Relaxed structures from a DFT study of these cases:
- tetrakis(dimethylamido)hafnium adsorbed on a full inhibitor layer of bis(dimethylamino)dimethylsilane (bound by SiMe2(NMe2)2 → SiC4H12N* + C2H6N*; 1.1 per nm²) on bare TiN(100)
- the reaction [C4H12NSi]* + Hf(NMe2)4 → NMe2* + [C4H12NSi]Hf(NMe2)3* (Hf(NMe2)4 = tetrakis(dimethylamido)hafnium) at a full inhibitor layer of bis(dimethylamino)dimethylsilane (bound by SiMe2(NMe2)2 → SiC4H12N* + C2H6N*; 1.1 per nm²) on bare TiN(100)
- tetrakis(dimethylamido)hafnium adsorbed on a full inhibitor layer of bis(dimethylamino)dimethylsilane (bound by SiMe2(NMe2)2 → SiC4H12N* + C2H6N*; 1.1 per nm²), less one molecule per cell, on bare TiN(100)
- the reaction Hf(NMe2)4 → C8H23HfN4* + H* (by C-H scission, on the surface's metal atoms; Hf(NMe2)4 = tetrakis(dimethylamido)hafnium) at a full inhibitor layer of bis(dimethylamino)dimethylsilane (bound by SiMe2(NMe2)2 → SiC4H12N* + C2H6N*; 1.1 per nm²), less one molecule per cell, on bare TiN(100)
- the reaction [C4H12NSi]* + Hf(NMe2)4 → NMe2* + [C4H12NSi]Hf(NMe2)3* (Hf(NMe2)4 = tetrakis(dimethylamido)hafnium) at a full inhibitor layer of bis(dimethylamino)dimethylsilane (bound by SiMe2(NMe2)2 → SiC4H12N* + C2H6N*; 1.1 per nm²), less one molecule per cell, on bare TiN(100)

They can include metastable forms and reference structures, such as a clean host or a free molecule. Learned potentials proposed many of the starting structures, and made any amorphous part.

A slab (C20H60HfN88Si2Ti80), relaxed in r2SCAN+rVV10 with the first 80 atoms held:
251
Lattice="13.3585 0 0 0 13.3585 0 0 0 30" pbc="T T F"
N 0 0 6
N 6.679 0 6
Ti 4.676 0.668 6
Ti 11.355 0.668 6
N 2.672 1.336 6
N 9.351 1.336 6
Ti 0.668 2.004 6
Ti 7.347 2.004 6
N 5.343 2.672 6
N 12.023 2.672 6
Ti 3.34 3.34 6
Ti 10.019 3.34 6
N 1.336 4.008 6
N 8.015 4.008 6
Ti 6.011 4.676 6
Ti 12.691 4.676 6
N 4.008 5.343 6
N 10.687 5.343 6
Ti 2.004 6.011 6
Ti 8.683 6.011 6
N 0 6.679 6
N 6.679 6.679 6
Ti 4.676 7.347 6
Ti 11.355 7.347 6
N 2.672 8.015 6
N 9.351 8.015 6
Ti 0.668 8.683 6
Ti 7.347 8.683 6
N 5.343 9.351 6
N 12.023 9.351 6
Ti 3.34 10.019 6
Ti 10.019 10.019 6
N 1.336 10.687 6
N 8.015 10.687 6
Ti 6.011 11.355 6
Ti 12.691 11.355 6
N 4.008 12.023 6
N 10.687 12.023 6
Ti 2.004 12.691 6
Ti 8.683 12.691 6
Ti 0 0 8.112
Ti 6.679 0 8.112
N 4.676 0.668 8.112
N 11.355 0.668 8.112
Ti 2.672 1.336 8.112
Ti 9.351 1.336 8.112
N 0.668 2.004 8.112
N 7.347 2.004 8.112
Ti 5.343 2.672 8.112
Ti 12.023 2.672 8.112
N 3.34 3.34 8.112
N 10.019 3.34 8.112
Ti 1.336 4.008 8.112
Ti 8.015 4.008 8.112
N 6.011 4.676 8.112
N 12.691 4.676 8.112
Ti 4.008 5.343 8.112
Ti 10.687 5.343 8.112
N 2.004 6.011 8.112
N 8.683 6.011 8.112
Ti 0 6.679 8.112
Ti 6.679 6.679 8.112
N 4.676 7.347 8.112
N 11.355 7.347 8.112
Ti 2.672 8.015 8.112
Ti 9.351 8.015 8.112
N 0.668 8.683 8.112
N 7.347 8.683 8.112
Ti 5.343 9.351 8.112
Ti 12.023 9.351 8.112
N 3.34 10.019 8.112
N 10.019 10.019 8.112
Ti 1.336 10.687 8.112
Ti 8.015 10.687 8.112
N 6.011 11.355 8.112
N 12.691 11.355 8.112
Ti 4.008 12.023 8.112
Ti 10.687 12.023 8.112
N 2.004 12.691 8.112
N 8.683 12.691 8.112
Ti 4.694 0.664 10.241
Ti 11.391 0.658 10.208
N 2.677 1.332 10.239
N 9.36 1.338 10.236
Ti 0.66 1.975 10.216
Ti 7.327 1.991 10.23
N 5.342 2.669 10.229
N 12.024 2.672 10.236
Ti 3.348 3.326 10.223
Ti 10.024 3.357 10.228
N 1.332 4.002 10.24
N 8.014 4.008 10.232
Ti 6.005 4.669 10.223
Ti 12.67 4.692 10.237
N 4.006 5.35 10.236
N 10.687 5.344 10.24
Ti 2.001 6.017 10.222
Ti 8.712 6.019 10.234
N -0.001 6.679 10.236
N 6.681 6.678 10.238
Ti 11.352 7.333 10.221
Ti 4.679 7.373 10.2
N 2.671 8.019 10.231
N 9.342 8.019 10.234
Ti 0.658 8.677 10.221
Ti 7.317 8.696 10.225
N 12.025 9.357 10.236
Ti 3.376 10.013 10.22
Ti 10.024 10.005 10.221
N 1.344 10.684 10.233
N 8.018 10.687 10.234
Ti 6.008 11.351 10.227
Ti 12.7 11.385 10.204
N 4.003 12.026 10.241
N 10.682 12.025 10.237
Ti 1.98 12.704 10.216
Ti 8.662 12.7 10.223
N 6.678 13.353 10.236
N 0.002 0 10.253
N 5.344 9.354 10.254
Ti 2.58 1.364 12.226
Ti 9.365 1.364 12.22
Ti 12.05 2.653 12.225
Ti 5.364 2.77 12.239
Ti 1.343 4.015 12.222
Ti 8.013 4.01 12.217
Ti 3.979 5.352 12.222
Ti 0.097 6.66 12.234
Ti 6.666 6.657 12.223
Ti 2.682 8.036 12.225
Ti 9.265 8.056 12.226
Ti 12.049 9.437 12.213
Ti 1.328 10.686 12.213
Ti 8.017 10.684 12.221
Ti 3.978 11.935 12.224
Ti 10.665 12.034 12.221
N 11.35 0.668 12.349
Ti 10.648 5.229 12.317
N 4.669 7.326 12.321
N 12.682 11.341 12.349
N 6.011 11.36 12.346
N 2.016 12.683 12.346
Ti 6.804 13.334 12.301
N 0.666 2.011 12.375
N 7.348 2.012 12.366
N 3.332 3.338 12.384
N 10.02 3.319 12.405
N 6.007 4.689 12.398
N 12.7 4.679 12.379
N 2.011 6.019 12.404
N 8.678 6.02 12.374
N 0.665 8.691 12.381
N 7.345 8.681 12.388
N 3.33 10.023 12.357
N 10.022 10.022 12.38
N 8.709 12.691 12.391
Ti 5.352 9.337 12.512
Ti -0.001 13.326 12.521
N 4.663 0.666 12.645
N 11.362 7.374 12.678
Si 4.953 0.663 14.356
Si 11.254 7.152 14.386
N 5.176 9.175 14.517
N 13.349 13.224 14.517
N 6.617 0.051 14.633
H 5.518 3.157 14.575
H 3.083 9.039 14.623
N 10.707 5.467 14.671
H 1.057 11.43 14.732
H 7.536 1.95 14.826
H 9.002 8.26 14.756
H 12.509 1.742 14.867
H 12.642 4.633 14.868
H 8.648 5.93 14.854
H 0.374 6.819 14.853
H 6.037 11.374 14.854
H 3.938 7.517 15.011
H 7.21 9.321 14.988
H 7.773 11.703 15.036
H 3.782 11.875 14.966
H 8.611 0.56 15.057
C 4.911 2.388 15.076
H 3.891 2.773 15.124
H 9.069 4.229 15.104
C 3.98 8.624 15.101
H 2.714 13.278 15.107
C 7.602 0.95 15.247
H 1.55 3.061 15.215
H 11.302 3.526 15.194
H 6.544 7.7 15.222
C 10.005 8.287 15.2
H 13.192 8.456 15.191
H 10.343 9.325 15.16
H 12.721 11.323 15.249
C 0.245 11.994 15.213
C 6.764 12.083 15.247
H 11.438 0.399 15.303
C 12.496 0.73 15.286
C 11.656 4.555 15.319
C 9.391 5.263 15.286
C 12.896 7.404 15.254
C 6.315 8.786 15.305
C 3.741 12.931 15.266
H 2.326 5.379 15.515
H 5.15 5.193 16.037
H 5.308 2.346 16.097
H 6.819 4.64 16.199
H 3.903 8.853 16.177
H 12.826 0.806 16.335
H 7.465 1.004 16.336
C 1.487 2.968 16.317
H 12.804 7.138 16.311
H 9.874 8.004 16.25
H 6.657 12.141 16.339
H 0.561 12.171 16.255
H 3.954 12.96 16.34
H 11.732 4.754 16.398
H 9.424 5.415 16.374
H 6.159 8.99 16.378
H 1.699 1.923 16.558
H 0.442 3.172 16.592
C 2.21 5.236 16.605
C 5.981 5.107 16.742
H 1.211 5.605 16.88
N 2.407 3.854 16.984
H 6.297 6.125 17.014
H 2.946 5.891 17.09
N 5.6 4.341 17.905
H 5.315 13.171 18.101
Hf 3.824 3.468 18.386
H 2.751 13.272 18.377
H 6.221 1.294 18.454
H 7.566 3.814 18.494
N 4.151 1.488 18.667
C 5.355 0.699 18.753
C 6.659 4.297 18.892
C 2.966 0.75 19.059
H 2.084 1.405 19.053
H 6.946 5.301 19.239
H 2.121 5.783 19.457
H 5.532 0.331 19.776
H 6.347 3.726 19.775
H 3.054 0.339 20.076
N 3.227 4.164 20.217
C 2.428 5.353 20.414
H 1.511 5.137 20.985
H 2.976 6.132 20.967
H 4.201 2.663 21.314
C 3.627 3.579 21.478
H 2.754 3.317 22.097
H 4.248 4.265 22.075

A slab (C20H60HfN88Si2Ti80), relaxed in r2SCAN+rVV10 with the first 80 atoms held:
251
Lattice="13.3585 0 0 0 13.3585 0 0 0 30" pbc="T T F"
N 0 0 6
N 6.679 0 6
Ti 4.676 0.668 6
Ti 11.355 0.668 6
N 2.672 1.336 6
N 9.351 1.336 6
Ti 0.668 2.004 6
Ti 7.347 2.004 6
N 5.343 2.672 6
N 12.023 2.672 6
Ti 3.34 3.34 6
Ti 10.019 3.34 6
N 1.336 4.008 6
N 8.015 4.008 6
Ti 6.011 4.676 6
Ti 12.691 4.676 6
N 4.008 5.343 6
N 10.687 5.343 6
Ti 2.004 6.011 6
Ti 8.683 6.011 6
N 0 6.679 6
N 6.679 6.679 6
Ti 4.676 7.347 6
Ti 11.355 7.347 6
N 2.672 8.015 6
N 9.351 8.015 6
Ti 0.668 8.683 6
Ti 7.347 8.683 6
N 5.343 9.351 6
N 12.023 9.351 6
Ti 3.34 10.019 6
Ti 10.019 10.019 6
N 1.336 10.687 6
N 8.015 10.687 6
Ti 6.011 11.355 6
Ti 12.691 11.355 6
N 4.008 12.023 6
N 10.687 12.023 6
Ti 2.004 12.691 6
Ti 8.683 12.691 6
Ti 0 0 8.112
Ti 6.679 0 8.112
N 4.676 0.668 8.112
N 11.355 0.668 8.112
Ti 2.672 1.336 8.112
Ti 9.351 1.336 8.112
N 0.668 2.004 8.112
N 7.347 2.004 8.112
Ti 5.343 2.672 8.112
Ti 12.023 2.672 8.112
N 3.34 3.34 8.112
N 10.019 3.34 8.112
Ti 1.336 4.008 8.112
Ti 8.015 4.008 8.112
N 6.011 4.676 8.112
N 12.691 4.676 8.112
Ti 4.008 5.343 8.112
Ti 10.687 5.343 8.112
N 2.004 6.011 8.112
N 8.683 6.011 8.112
Ti 0 6.679 8.112
Ti 6.679 6.679 8.112
N 4.676 7.347 8.112
N 11.355 7.347 8.112
Ti 2.672 8.015 8.112
Ti 9.351 8.015 8.112
N 0.668 8.683 8.112
N 7.347 8.683 8.112
Ti 5.343 9.351 8.112
Ti 12.023 9.351 8.112
N 3.34 10.019 8.112
N 10.019 10.019 8.112
Ti 1.336 10.687 8.112
Ti 8.015 10.687 8.112
N 6.011 11.355 8.112
N 12.691 11.355 8.112
Ti 4.008 12.023 8.112
Ti 10.687 12.023 8.112
N 2.004 12.691 8.112
N 8.683 12.691 8.112
Ti 4.693 0.663 10.232
Ti 11.391 0.659 10.208
N 2.677 1.332 10.241
N 9.361 1.338 10.236
Ti 0.661 1.976 10.218
Ti 7.329 1.991 10.229
N 5.342 2.669 10.232
N 12.024 2.672 10.237
Ti 3.346 3.325 10.223
Ti 10.024 3.356 10.229
N 1.331 4.002 10.239
N 8.013 4.008 10.233
Ti 6.006 4.669 10.223
Ti 12.671 4.692 10.239
N 4.007 5.35 10.234
N 10.687 5.344 10.24
Ti 2.001 6.016 10.223
Ti 8.711 6.019 10.233
N -0.001 6.679 10.237
N 6.68 6.679 10.238
Ti 11.351 7.332 10.217
Ti 4.678 7.373 10.2
N 2.671 8.019 10.231
N 9.342 8.018 10.233
Ti 0.657 8.677 10.222
Ti 7.317 8.695 10.226
N 12.024 9.357 10.237
Ti 3.375 10.013 10.22
Ti 10.024 10.005 10.22
N 1.343 10.684 10.233
N 8.018 10.687 10.233
Ti 6.009 11.351 10.226
Ti 12.701 11.384 10.203
N 4.003 12.026 10.24
N 10.682 12.025 10.236
Ti 1.979 12.704 10.216
Ti 8.663 12.7 10.223
N 6.678 13.353 10.234
N 0.002 0.001 10.253
N 5.344 9.355 10.253
Ti 2.581 1.363 12.23
Ti 9.365 1.364 12.219
Ti 12.051 2.654 12.226
Ti 5.364 2.768 12.239
Ti 1.346 4.015 12.223
Ti 8.011 4.008 12.217
Ti 3.981 5.351 12.22
Ti 0.095 6.66 12.235
Ti 6.666 6.657 12.224
Ti 2.681 8.037 12.225
Ti 9.265 8.057 12.226
Ti 12.049 9.435 12.214
Ti 1.327 10.686 12.213
Ti 8.017 10.684 12.22
Ti 3.978 11.937 12.225
Ti 10.665 12.033 12.22
N 11.35 0.667 12.349
Ti 10.642 5.229 12.317
N 4.67 7.328 12.322
N 12.681 11.341 12.346
N 6.01 11.362 12.343
N 2.016 12.684 12.347
Ti 6.806 13.332 12.3
N 0.667 2.01 12.379
N 7.348 2.01 12.368
N 3.336 3.336 12.378
N 10.02 3.319 12.405
N 6.006 4.687 12.399
N 12.7 4.68 12.38
N 2.011 6.02 12.398
N 8.677 6.02 12.371
N 0.664 8.691 12.382
N 7.345 8.682 12.386
N 3.33 10.024 12.355
N 10.022 10.021 12.38
N 8.71 12.691 12.388
Ti 5.35 9.342 12.502
Ti 0 13.325 12.523
N 4.664 0.666 12.665
N 11.36 7.373 12.687
Si 4.966 0.624 14.373
Si 11.24 7.146 14.394
N 5.168 9.191 14.514
N 13.346 13.203 14.518
N 6.64 0.026 14.627
H 5.422 3.137 14.638
N 10.683 5.462 14.669
H 3.073 9.152 14.657
H 1.059 11.408 14.715
H 7.528 1.938 14.838
H 2.527 4.217 14.753
H 12.599 4.588 14.84
H 0.379 6.894 14.823
H 8.983 8.253 14.751
H 6.081 11.344 14.845
H 12.489 1.71 14.888
H 8.628 5.942 14.855
H 3.852 7.571 14.934
H 3.825 11.799 14.922
H 8.632 0.562 15.026
H 7.197 9.317 15.013
H 7.817 11.69 15.018
H 9.03 4.236 15.096
H 6.55 7.677 15.107
C 3.957 8.668 15.09
C 7.619 0.931 15.239
C 4.892 2.321 15.152
H 11.243 3.511 15.198
C 9.983 8.278 15.2
H 10.322 9.317 15.164
H 12.714 11.285 15.195
C 0.236 11.96 15.193
C 6.804 12.058 15.235
H 2.755 13.19 15.16
H 11.438 0.35 15.326
C 12.492 0.696 15.3
H 3.859 2.647 15.273
C 11.62 4.534 15.311
C 9.363 5.266 15.283
C 12.877 7.406 15.27
H 13.124 8.472 15.269
C 6.304 8.749 15.278
C 3.787 12.841 15.269
H 1.225 5.118 15.557
C 2.252 4.748 15.684
H 6.335 5.035 15.741
H 2.899 5.631 15.752
H 1.651 2.173 15.85
H 5.339 2.285 16.151
H 9.847 7.993 16.249
H 3.912 8.83 16.18
H 0.53 12.113 16.243
H 12.833 0.767 16.346
H 7.5 0.963 16.331
H 12.818 7.071 16.311
H 6.702 12.111 16.328
H 4.032 12.812 16.337
H 11.72 4.737 16.387
H 9.4 5.41 16.371
H 5.111 6.127 16.41
H 6.138 8.859 16.363
H 0.424 3.085 16.728
C 5.979 5.512 16.672
C 1.478 2.77 16.763
N 2.369 3.904 16.851
H 6.767 6.207 17.004
H 7.276 3.269 17.258
H 1.597 2.109 17.625
N 5.651 4.551 17.7
H 1.93 7.739 17.882
C 6.812 3.798 18.107
H 1.179 6.168 18.218
H 4.188 1.788 18.294
Hf 3.7 4.433 18.31
H 7.589 4.451 18.535
C 1.873 6.915 18.611
H 4.225 8.152 18.654
N 3.175 6.323 18.849
H 6.55 3.055 18.865
C 4.12 7.303 19.347
C 3.936 1.776 19.366
H 3.114 1.056 19.49
H 5.108 6.854 19.477
H 1.441 7.327 19.534
N 3.575 3.104 19.824
H 4.813 1.377 19.897
H 3.804 7.713 20.318
C 3.206 3.133 21.219
H 2.339 2.488 21.422
H 2.95 4.15 21.518
H 4.027 2.783 21.862

A slab (C20H60HfN88Si2Ti80), relaxed in r2SCAN+rVV10 with the first 80 atoms held:
251
Lattice="13.3585 0 0 0 13.3585 0 0 0 30" pbc="T T F"
N 0 0 6
N 6.679 0 6
Ti 4.676 0.668 6
Ti 11.355 0.668 6
N 2.672 1.336 6
N 9.351 1.336 6
Ti 0.668 2.004 6
Ti 7.347 2.004 6
N 5.343 2.672 6
N 12.023 2.672 6
Ti 3.34 3.34 6
Ti 10.019 3.34 6
N 1.336 4.008 6
N 8.015 4.008 6
Ti 6.011 4.676 6
Ti 12.691 4.676 6
N 4.008 5.343 6
N 10.687 5.343 6
Ti 2.004 6.011 6
Ti 8.683 6.011 6
N 0 6.679 6
N 6.679 6.679 6
Ti 4.676 7.347 6
Ti 11.355 7.347 6
N 2.672 8.015 6
N 9.351 8.015 6
Ti 0.668 8.683 6
Ti 7.347 8.683 6
N 5.343 9.351 6
N 12.023 9.351 6
Ti 3.34 10.019 6
Ti 10.019 10.019 6
N 1.336 10.687 6
N 8.015 10.687 6
Ti 6.011 11.355 6
Ti 12.691 11.355 6
N 4.008 12.023 6
N 10.687 12.023 6
Ti 2.004 12.691 6
Ti 8.683 12.691 6
Ti 0 0 8.112
Ti 6.679 0 8.112
N 4.676 0.668 8.112
N 11.355 0.668 8.112
Ti 2.672 1.336 8.112
Ti 9.351 1.336 8.112
N 0.668 2.004 8.112
N 7.347 2.004 8.112
Ti 5.343 2.672 8.112
Ti 12.023 2.672 8.112
N 3.34 3.34 8.112
N 10.019 3.34 8.112
Ti 1.336 4.008 8.112
Ti 8.015 4.008 8.112
N 6.011 4.676 8.112
N 12.691 4.676 8.112
Ti 4.008 5.343 8.112
Ti 10.687 5.343 8.112
N 2.004 6.011 8.112
N 8.683 6.011 8.112
Ti 0 6.679 8.112
Ti 6.679 6.679 8.112
N 4.676 7.347 8.112
N 11.355 7.347 8.112
Ti 2.672 8.015 8.112
Ti 9.351 8.015 8.112
N 0.668 8.683 8.112
N 7.347 8.683 8.112
Ti 5.343 9.351 8.112
Ti 12.023 9.351 8.112
N 3.34 10.019 8.112
N 10.019 10.019 8.112
Ti 1.336 10.687 8.112
Ti 8.015 10.687 8.112
N 6.011 11.355 8.112
N 12.691 11.355 8.112
Ti 4.008 12.023 8.112
Ti 10.687 12.023 8.112
N 2.004 12.691 8.112
N 8.683 12.691 8.112
Ti 4.69 0.656 10.242
Ti 11.387 0.658 10.207
N 2.675 1.332 10.236
N 9.361 1.338 10.236
Ti 0.657 1.973 10.215
Ti 7.333 1.991 10.223
N 5.341 2.669 10.23
N 12.023 2.673 10.236
Ti 3.344 3.332 10.219
Ti 10.025 3.357 10.228
N 1.329 4.002 10.237
N 8.012 4.009 10.231
Ti 5.999 4.676 10.221
Ti 12.669 4.697 10.241
N 10.687 5.346 10.241
N 4.006 5.35 10.227
Ti 2.006 6.014 10.226
Ti 8.713 6.018 10.23
N 0.001 6.679 10.233
N 6.682 6.68 10.235
Ti 11.354 7.332 10.204
Ti 4.678 7.37 10.204
N 2.671 8.02 10.232
N 9.343 8.019 10.239
Ti 0.653 8.674 10.223
Ti 7.312 8.698 10.225
N 12.024 9.356 10.238
Ti 3.384 10.014 10.231
Ti 10.027 10.008 10.22
N 1.344 10.681 10.236
N 8.018 10.687 10.236
Ti 6.006 11.351 10.234
Ti 12.701 11.384 10.207
N 4.003 12.024 10.237
N 10.681 12.025 10.237
Ti 1.982 12.699 10.216
Ti 8.662 12.7 10.226
N 6.678 13.354 10.239
N 0.001 -0.001 10.253
N 5.345 9.354 10.26
Ti 2.574 1.368 12.22
Ti 9.366 1.366 12.218
Ti 12.048 2.655 12.225
Ti 5.362 2.768 12.22
Ti 1.339 4.011 12.215
Ti 8.009 4.009 12.214
Ti 3.98 5.344 12.234
Ti 0.101 6.655 12.239
Ti 6.668 6.656 12.219
Ti 2.682 8.039 12.218
Ti 9.273 8.055 12.223
Ti 12.043 9.434 12.218
Ti 1.323 10.683 12.214
Ti 8.018 10.687 12.223
Ti 3.981 11.92 12.233
Ti 10.666 12.033 12.223
N 11.348 0.669 12.346
Ti 10.636 5.232 12.319
N 4.67 7.334 12.313
N 6.013 11.364 12.345
N 2.013 12.682 12.34
Ti 6.808 13.351 12.305
N 0.663 2.011 12.376
N 7.346 2.015 12.362
N 3.333 3.332 12.374
N 10.017 3.321 12.406
N 6.008 4.685 12.39
N 12.696 4.679 12.383
N 2.011 6.017 12.394
N 8.676 6.02 12.368
N 0.665 8.689 12.382
N 7.352 8.678 12.392
N 3.335 10.01 12.382
N 10.021 10.02 12.387
N 12.682 11.341 12.356
N 8.708 12.695 12.395
Ti 13.356 13.326 12.523
N 4.656 0.676 12.625
Ti 5.374 9.321 12.576
N 11.36 7.379 12.708
Si 4.86 0.524 14.336
Si 11.404 7.092 14.408
H 3.752 4.728 14.503
N 13.34 13.256 14.521
N 6.579 0.117 14.636
H 0.526 6.426 14.62
H 4.247 6.455 14.609
N 5.343 9.237 14.576
H 3.841 11.55 14.635
N 10.682 5.471 14.676
H 12.623 1.833 14.828
H 7.254 2.114 14.843
H 3.248 9.154 14.791
H 0.913 11.39 14.769
H 6.21 11.41 14.835
H 5.029 2.979 14.9
H 12.496 4.407 14.865
H 8.696 6.182 14.855
H 7.42 9.286 14.864
H 8.481 0.871 15.12
H 8.899 4.447 15.114
C 13.145 7.062 15.127
H 9.394 8.455 15.082
H 7.896 11.903 15.096
C 3.781 12.551 15.084
H 2.737 12.873 15.052
H 3.418 2.346 15.182
H 11.03 3.47 15.195
C 3.832 5.608 15.174
H 0.199 8.073 15.156
C 0.156 12.028 15.245
H 11.484 0.568 15.328
C 12.559 0.837 15.278
C 7.425 1.13 15.274
C 4.48 2.1 15.25
C 11.509 4.447 15.322
C 9.351 5.431 15.292
H 10.894 9.341 15.3
H 12.586 11.426 15.309
C 6.848 12.179 15.265
H 6.296 4.408 15.397
H 2.805 5.887 15.437
C 10.437 8.352 15.397
C 4.161 9.069 15.391
C 6.505 9.07 15.416
H 6.385 6.154 15.55
H 1.326 2.925 15.75
H 6.591 8.045 15.817
H 4.15 8.098 15.908
C 6.034 5.246 16.064
H 4.069 12.409 16.132
H 13.091 6.685 16.155
H 4.1 9.833 16.187
H 12.92 0.926 16.316
H 4.724 1.972 16.31
H 6.475 9.732 16.299
H 0.497 12.21 16.278
H 7.246 1.17 16.358
H 1.204 4.578 16.393
H 11.616 4.633 16.4
N 4.624 5.324 16.352
H 9.407 5.585 16.378
H 6.685 12.222 16.351
H 10.43 8.083 16.459
C 1.223 3.518 16.676
H 6.613 5.138 16.985
H 0.233 3.281 17.094
H 2.38 1.182 17.207
N 2.279 3.254 17.63
H 2.427 8.36 17.937
Hf 3.574 4.777 18.029
C 2.272 1.874 18.058
H 5.585 2.831 18.083
H 4.027 7.715 18.32
H 0.435 6.971 18.429
H 1.33 1.613 18.563
N 2.45 6.36 18.64
C 2.979 7.709 18.632
H 3.089 1.683 18.758
H 0.671 5.313 19.023
C 5.786 3.174 19.107
H 6.842 3.482 19.137
C 1.067 6.331 19.065
N 4.895 4.259 19.468
H 2.923 8.17 19.63
H 5.674 2.304 19.771
H 0.952 6.695 20.097
C 5.149 4.763 20.798
H 6.179 5.135 20.899
H 4.467 5.584 21.025
H 5.009 3.983 21.56
